Relaxed surfaces of LiBeSb (P63mc)

Miller indices refer to the conventional cell with roughly a = 4.1 Å, c = 6.7 Å. A slab's termination, or an adsorbate's site, needn't be the most stable one. Unless it was free, the lattice is the bulk crystal's, which may come from another functional.

A (10-11) slab (10 Be, 10 Li and 10 Sb atoms), relaxed in r2SCAN+rVV10 with the first 15 atoms held:
30
Lattice="4.1519 0 0 2.0759 7.6419 0 0 0 30.2002" pbc="T T F"
Sb 2.076 0.13 11.74
Li 2.076 5.628 11.956
Sb 4.152 3.669 12.269
Be 2.076 2.411 12.957
Li 4.152 0.962 13.542
Be 4.152 5.95 13.485
Sb 2.076 6.08 14.913
Li 4.152 3.937 15.128
Sb 2.076 1.977 15.442
Be 4.152 0.719 16.129
Be 2.076 4.258 16.658
Li 4.152 6.912 16.715
Sb 4.152 4.388 18.086
Li 2.076 2.245 18.301
Sb 4.152 0.285 18.614
Be 2.076 3.148 8.207
Sb 4.152 1.901 8.467
Li 4.152 7.334 8.568
Sb 2.076 5.402 9.017
Be 4.152 4.18 9.778
Be 4.152 0.097 10.3
Li 2.076 2.673 10.564
Be 4.152 6.677 19.343
Li 2.076 5.191 19.618
Be 4.152 2.57 19.857
Sb 2.076 2.776 21.252
Li 4.152 0.591 21.644
Sb 4.152 6.356 21.924
Be 2.076 5.11 21.996
Li 4.152 3.698 22.635
